Relaxed point defects in Sm2Ge2O7 (Fd-3m)

Each is one defect in a periodic cell, named by the atoms that it adds and removes. Nearby atoms may have rearranged, and its site needn't be the most stable one. Unless it was free, the lattice is the bulk crystal's, which may come from another functional.

One O vacancy (Ge16O55Sm16, charge +2), loosely relaxed in r2SCAN:
87
Lattice="0 10.0644 0 -10.0644 0 0 0 0 10.0644" pbc="T T T"
Ge -0.009 0.006 0.005
Sm -2.527 2.51 0.003
O -6.3 3.67 0.767
O -1.254 8.804 0.753
O -8.77 3.225 1.237
O -3.855 1.256 1.255
O -0.756 1.256 1.256
O -3.775 4.3 1.262
O -8.814 6.288 1.254
O -5.791 6.288 1.257
O -1.771 6.288 1.256
O -3.775 8.278 1.25
O -8.77 9.356 1.276
O -6.3 8.906 1.747
O -1.254 3.773 1.758
Sm -2.527 0.004 2.509
Ge -0.009 2.507 2.506
Sm -7.559 5.024 2.516
Ge -2.501 5.044 2.514
Ge -5.022 7.541 2.523
Sm -0.044 7.507 2.524
Sm -4.867 2.615 2.615
Ge -7.613 9.889 2.689
O -8.768 1.239 3.222
O -3.774 6.285 3.263
O -6.3 0.768 3.672
O -1.254 1.759 3.772
O -9.32 3.753 3.751
O -6.29 3.777 3.778
O -3.237 3.783 3.782
O -1.252 5.777 3.767
O -6.308 6.824 3.757
O -8.365 8.736 3.841
O -4.291 8.811 3.766
O -1.268 8.813 3.762
O -3.776 1.262 4.3
O -8.797 6.263 4.291
Sm -7.56 2.516 5.025
Ge -2.501 2.515 5.044
Ge -10.062 5.03 5.028
Sm -5.043 5.044 5.042
Sm -2.512 7.545 5.034
Ge -5.023 10.055 5.036
Ge -7.557 7.513 5.063
Sm -0.044 10.053 5.069
O -1.252 3.769 5.775
O -6.308 8.82 5.752
O -8.814 1.256 6.287
O -5.791 1.257 6.289
O -1.771 1.257 6.288
O -3.774 3.264 6.285
O -8.797 4.292 6.262
O -6.777 6.289 6.289
O -3.773 6.29 6.288
O -0.746 6.289 6.288
O -8.796 8.286 6.315
O -3.775 9.314 6.292
O -6.307 3.759 6.825
O -1.252 8.809 6.8
Ge -5.022 2.523 7.541
Sm -0.043 2.525 7.503
Sm -2.513 5.035 7.543
Ge -7.557 5.064 7.512
Ge -10.061 7.548 7.547
Sm -5.044 7.535 7.534
Ge -2.501 10.063 7.531
Sm -7.559 10.063 7.553
O -3.775 1.251 8.278
O -8.796 6.315 8.286
O -8.364 3.841 8.735
O -1.253 0.754 8.803
O -4.292 3.768 8.81
O -1.269 3.762 8.81
O -6.307 5.752 8.818
O -1.252 6.801 8.807
O -9.32 8.825 8.824
O -6.289 8.802 8.8
O -3.236 8.795 8.793
O -6.299 1.749 8.906
O -3.775 6.292 9.314
O -8.768 1.276 9.358
Ge -7.614 2.689 9.889
Sm -0.046 5.068 10.049
Sm -4.869 9.962 9.962
Ge -5.023 5.036 10.055
Ge -2.501 7.532 10.061
Sm -7.558 7.556 10.06

One O vacancy (Ge16O55Sm16, charge -2), loosely relaxed in r2SCAN:
87
Lattice="0 10.0644 0 -10.0644 0 0 0 0 10.0644" pbc="T T T"
Sm -2.527 2.502 0.011
Sm -10.032 4.997 0.012
Ge -5.02 5.031 0.019
Sm -7.548 7.57 0.018
Ge -7.51 2.391 0.124
O -1.321 8.816 0.712
O -6.183 3.828 0.852
O -8.928 9.184 1.154
O -3.859 1.255 1.252
O -0.757 1.258 1.257
O -3.716 4.315 1.258
O -8.803 6.295 1.255
O -5.763 6.289 1.256
O -1.741 6.289 1.256
O -3.713 8.268 1.256
O -8.928 3.403 1.356
O -6.182 8.753 1.65
O -1.323 3.761 1.799
Ge -7.52 0.127 2.39
Sm -2.526 0.014 2.498
Sm -7.55 5.017 2.489
Ge -2.505 5.061 2.523
Sm -10.033 7.588 2.499
Ge -5.021 7.552 2.49
Sm -4.926 2.591 2.591
Ge -0.038 2.564 2.561
O -3.775 6.297 3.268
O -8.93 1.36 3.397
O -6.184 0.861 3.831
O -1.321 1.801 3.763
O -9.344 3.828 3.826
O -6.298 3.792 3.79
O -3.285 3.805 3.803
O -1.272 5.797 3.787
O -6.285 6.814 3.771
O -8.299 8.823 3.757
O -4.274 8.817 3.761
O -1.271 8.824 3.755
O -3.714 1.257 4.312
O -8.814 6.309 4.285
Sm -10.033 0.016 4.996
Ge -5.021 0.022 5.03
Sm -7.553 2.49 5.017
Ge -10.061 5.047 5.046
Ge -7.558 7.578 5.001
Sm -2.516 7.56 5.018
Ge -2.505 2.524 5.059
Sm -5.077 5.064 5.06
O -1.273 3.79 5.795
O -6.285 8.805 5.767
O -8.805 1.256 6.293
O -5.762 1.255 6.294
O -1.741 1.258 6.29
O -3.775 3.269 6.294
O -8.815 4.285 6.31
O -6.812 6.289 6.288
O -3.751 6.288 6.286
O -0.752 6.29 6.288
O -8.813 8.293 6.271
O -3.773 9.307 6.282
O -6.284 3.774 6.811
O -1.272 8.79 6.782
Ge -5.021 2.493 7.549
Ge -10.06 7.532 7.531
Sm -5.075 7.514 7.512
Ge -2.504 10.054 7.518
Sm -7.55 0.021 7.563
Sm -10.032 2.5 7.587
Ge -7.557 5.001 7.577
Sm -2.515 5.02 7.558
O -3.716 1.255 8.264
O -8.813 6.269 8.293
O -1.322 0.715 8.817
O -6.185 1.663 8.755
O -8.293 3.755 8.825
O -4.271 3.765 8.813
O -1.27 3.758 8.822
O -6.283 5.768 8.802
O -1.272 6.783 8.787
O -9.346 8.754 8.751
O -6.297 8.782 8.776
O -3.283 8.772 8.771
O -8.925 1.159 9.182
O -3.774 6.285 9.309
Sm -4.931 9.978 9.977
Ge -0.038 10.019 10.016
Ge -2.503 7.519 10.053

One O vacancy (Ge16O55Sm16, charge -1, atomic moments summing to 0.9 μB), loosely relaxed in r2SCAN:
87
Lattice="0 10.0644 0 -10.0644 0 0 0 0 10.0644" pbc="T T T"
Sm -2.532 2.502 0.009
Sm -10.044 4.995 0.007
Ge -5.033 5.025 0.012
Sm -7.555 7.56 0.009
Ge -7.527 2.406 0.104
O -1.302 8.806 0.723
O -6.228 3.792 0.821
O -8.891 9.237 1.196
O -3.854 1.253 1.253
O -0.767 1.254 1.258
O -8.889 3.336 1.318
O -3.74 4.305 1.262
O -8.81 6.289 1.256
O -5.779 6.29 1.256
O -1.753 6.287 1.257
O -3.74 8.272 1.252
O -6.231 8.787 1.693
O -1.303 3.764 1.789
Ge -7.537 0.084 2.426
Sm -2.531 0.007 2.504
Ge -0.034 2.541 2.543
Sm -7.554 5.016 2.499
Ge -2.51 5.053 2.522
Sm -10.051 7.571 2.502
Ge -5.032 7.551 2.499
Sm -4.935 2.586 2.585
O -8.891 1.314 3.337
O -3.78 6.293 3.264
O -8.286 8.834 3.741
O -6.231 0.815 3.789
O -1.302 1.787 3.768
O -9.338 3.806 3.808
O -6.301 3.783 3.789
O -3.279 3.793 3.795
O -1.269 5.79 3.782
O -6.293 6.808 3.77
O -4.285 8.812 3.763
O -1.27 8.817 3.759
O -3.741 1.259 4.304
O -8.816 6.308 4.282
Sm -10.049 0.011 5.006
Ge -5.031 0.01 5.027
Sm -7.56 2.496 5.02
Ge -0.001 5.038 5.041
Ge -7.556 7.57 5.006
Sm -2.52 7.553 5.022
Ge -2.51 2.519 5.055
Sm -5.071 5.054 5.057
O -1.27 3.781 5.792
O -6.293 8.804 5.769
O -8.811 1.253 6.291
O -5.777 1.253 6.287
O -1.753 1.254 6.289
O -3.779 3.262 6.295
O -8.815 4.28 6.31
O -6.813 6.285 6.289
O -3.761 6.285 6.287
O -0.749 6.286 6.288
O -8.815 8.293 6.268
O -3.779 9.308 6.283
O -6.292 3.769 6.81
O -1.269 8.792 6.785
Sm -5.07 7.515 7.52
Ge -0.001 7.534 7.536
Ge -2.509 10.053 7.522
Sm -7.556 0.012 7.559
Sm -10.042 2.501 7.578
Ge -5.033 2.498 7.551
Ge -7.557 4.999 7.576
Sm -2.516 5.021 7.553
O -3.74 1.249 8.271
O -8.815 6.266 8.296
O -1.303 0.721 8.81
O -6.228 1.69 8.784
O -8.284 3.739 8.837
O -4.282 3.762 8.814
O -1.273 3.754 8.818
O -6.291 5.766 8.805
O -1.269 6.782 8.794
O -9.34 8.767 8.769
O -6.3 8.784 8.783
O -3.278 8.778 8.781
O -8.889 1.193 9.241
O -3.779 6.28 9.313
Sm -4.939 9.984 9.983
Ge -0.034 10.033 10.034
Ge -2.509 7.519 10.055

One O vacancy (Ge16O55Sm16, charge +1, atomic moments summing to 0.6 μB), loosely relaxed in r2SCAN:
87
Lattice="0 10.0644 0 -10.0644 0 0 0 0 10.0644" pbc="T T T"
O -1.267 8.806 0.74
O -6.28 3.72 0.773
O -3.767 8.283 1.249
O -3.839 1.257 1.255
O -0.765 1.256 1.257
O -8.812 3.262 1.26
O -3.766 4.298 1.263
O -8.81 6.289 1.254
O -5.788 6.289 1.256
O -1.763 6.29 1.256
O -8.811 9.318 1.253
O -6.283 8.856 1.74
O -1.267 3.773 1.771
Sm -2.521 -0.001 2.514
Ge -0.014 2.515 2.514
Sm -7.557 5.021 2.515
Ge -2.505 5.048 2.516
Ge -5.027 7.546 2.514
Sm -0.017 7.535 2.515
Sm -4.911 2.594 2.594
Ge -7.582 9.997 2.581
O -8.811 1.261 3.26
O -3.776 6.289 3.262
O -6.28 0.774 3.719
O -1.267 1.772 3.771
O -9.327 3.772 3.771
O -6.291 3.781 3.782
O -3.253 3.783 3.783
O -1.256 5.783 3.772
O -6.3 6.815 3.763
O -8.312 8.79 3.787
O -4.289 8.811 3.766
O -1.265 8.81 3.766
O -3.767 1.263 4.297
O -8.804 6.286 4.286
Sm -7.558 2.514 5.022
Ge -2.505 2.517 5.047
Ge -10.062 5.033 5.032
Sm -5.051 5.049 5.048
Ge -7.553 7.538 5.038
Sm -2.516 7.546 5.032
Ge -5.027 10.062 5.031
Sm -0.019 10.062 5.044
O -1.256 3.773 5.781
O -6.3 8.813 5.762
O -8.81 1.256 6.288
O -5.787 1.256 6.288
O -1.763 1.257 6.289
O -3.775 3.264 6.289
O -8.804 4.287 6.285
O -6.796 6.289 6.288
O -3.77 6.289 6.289
O -0.745 6.288 6.288
O -8.803 8.29 6.291
O -3.776 9.315 6.289
O -6.299 3.765 6.814
O -1.257 8.804 6.795
Ge -5.027 2.515 7.545
Sm -0.016 2.515 7.533
Ge -7.553 5.039 7.538
Sm -2.515 5.032 7.546
Ge -10.062 7.544 7.543
Sm -5.052 7.53 7.529
Ge -2.505 10.061 7.529
Sm -7.558 10.063 7.555
O -3.767 1.249 8.281
O -8.803 6.292 8.29
O -1.267 0.742 8.805
O -8.311 3.788 8.789
O -4.289 3.767 8.81
O -1.264 3.766 8.809
O -6.299 5.763 8.812
O -1.257 6.795 8.803
O -9.328 8.806 8.804
O -6.293 8.797 8.794
O -3.255 8.795 8.794
O -6.282 1.742 8.853
O -8.811 1.253 9.318
O -3.776 6.289 9.315
Ge -7.581 2.581 9.997
Sm -4.918 9.983 9.981
Sm -2.52 2.516 10.061
Ge -5.028 5.031 10.061
Sm -0.02 5.042 10.059
Ge -2.505 7.531 10.059
Sm -7.556 7.558 10.06
Ge -0.013 10.063 10.062
